Relaxed crystal structures

BiVO4 (I-42m), relaxed in r2SCAN:
{"group": "I-42m", "cell": {"a": 5.098, "c": 6.314}, "sites": [["V", "2a", 0, 0, 0], ["Bi", "2b", 0, 0, 0.5], ["O", "8i", 0.1919, 0.1919, 0.1595]]}

BiVO4 (C2), relaxed in r2SCAN:
{"group": "C2", "cell": {"a": 7.733, "b": 5.485, "c": 5.263, "beta": 123.84}, "sites": [["Bi", "2a", 0, 0, 0], ["V", "2b", 0, 0.5673, 0.5], ["O", "4c", 0.1213, 0.7379, 0.8354], ["O", "4c", 0.193, 0.3899, 0.5433]]}

BiVTeO6 (P-421m), relaxed in r2SCAN:
{"group": "P-42_1m", "cell": {"a": 5.349, "c": 8.787}, "sites": [["Bi", "2a", 0, 0, 0], ["Te", "2c", 0, 0.5, 0.2859], ["V", "2c", 0, 0.5, 0.6833], ["O", "4e", 0.1824, 0.6824, 0.1342], ["O", "4e", 0.2157, 0.7157, 0.788], ["O", "4e", 0.3276, 0.8276, 0.4291]]}

BiVO4 (Pnc2), relaxed in r2SCAN:
{"group": "Pnc2", "cell": {"a": 11.277, "b": 4.841, "c": 5.694}, "sites": [["V", "2a", 0, 0, 0.42], ["V", "2b", 0.5, 0, 0.7107], ["Bi", "4c", 0.7523, 0.0273, 0.0038], ["O", "4c", 0.8543, 0.1544, 0.3342], ["O", "4c", 0.6518, 0.1476, 0.6618], ["O", "4c", 0.9477, 0.7568, 0.6], ["O", "4c", 0.5515, 0.7593, 0.8966]]}

BiV2SbO8 (C2), relaxed in r2SCAN:
{"group": "C2", "cell": {"a": 7.801, "b": 5.635, "c": 10.545, "beta": 123.69}, "sites": [["Bi", "2a", 0, 0, 0], ["Sb", "2b", 0, 0.9829, 0.5], ["V", "4c", 0.0004, 0.5783, 0.2525], ["O", "4c", 0.104, 0.7498, 0.417], ["O", "4c", 0.8877, 0.7447, 0.0859], ["O", "4c", 0.2004, 0.4098, 0.2847], ["O", "4c", 0.8062, 0.4049, 0.2231]]}

BiVO4 (R3m), relaxed in r2SCAN:
{"group": "R3m", "cell": {"a": 5.825, "c": 9.451}, "sites": [["Bi", "3a", 0, 0, 0], ["V", "3a", 0, 0, 0.4852], ["O", "3a", 0, 0, 0.3131], ["O", "9b", 0.1655, 0.8345, 0.5345]]}

BiHfVO6 (P21212), relaxed in r2SCAN:
{"group": "P2_12_12", "cell": {"a": 5.226, "b": 5.018, "c": 8.817}, "sites": [["Hf", "2a", 0, 0, 0.9727], ["Bi", "2b", 0, 0.5, 0.3093], ["V", "2b", 0, 0.5, 0.6943], ["O", "4c", 0.1876, 0.7253, 0.1019], ["O", "4c", 0.1715, 0.7533, 0.793], ["O", "4c", 0.2921, 0.85, 0.4205]]}

BiVTeO6 (P21212), relaxed in r2SCAN:
{"group": "P2_12_12", "cell": {"a": 4.941, "b": 4.976, "c": 11.733}, "sites": [["Te", "2a", 0, 0, 0.9514], ["Bi", "2b", 0, 0.5, 0.3817], ["V", "2b", 0, 0.5, 0.6507], ["O", "4c", 0.1911, 0.794, 0.0591], ["O", "4c", 0.1947, 0.7209, 0.7226], ["O", "4c", 0.2955, 0.8238, 0.4445]]}

LiBi2VO6 (R3), relaxed in r2SCAN:
{"group": "R3", "cell": {"a": 5.555, "c": 13.961}, "sites": [["Bi", "3a", 0, 0, 0], ["Bi", "3a", 0, 0, 0.4873], ["V", "3a", 0, 0, 0.2161], ["Li", "3a", 0, 0, 0.7304], ["O", "9b", 0.1002, 0.3182, 0.2726], ["O", "9b", 0.2961, 0.2368, 0.1132]]}

BiVO4 (Cm), relaxed in r2SCAN:
{"group": "Cm", "cell": {"a": 7.556, "b": 7.208, "c": 5.364, "beta": 142.54}, "sites": [["V", "2a", 0, 0, 0], ["Bi", "2a", 0.5092, 0, 0.9544], ["O", "2a", 0.3716, 0, 0.4075], ["O", "2a", 0.9294, 0, 0.2422], ["O", "4b", 0.8761, 0.1915, 0.7112]]}

BiTiVO6 (P21212), relaxed in r2SCAN:
{"group": "P2_12_12", "cell": {"a": 5.112, "b": 4.835, "c": 8.832}, "sites": [["Ti", "2a", 0, 0, 0.9701], ["Bi", "2b", 0, 0.5, 0.3102], ["V", "2b", 0, 0.5, 0.6973], ["O", "4c", 0.1845, 0.7456, 0.0882], ["O", "4c", 0.1546, 0.7764, 0.7908], ["O", "4c", 0.2738, 0.8648, 0.4177]]}
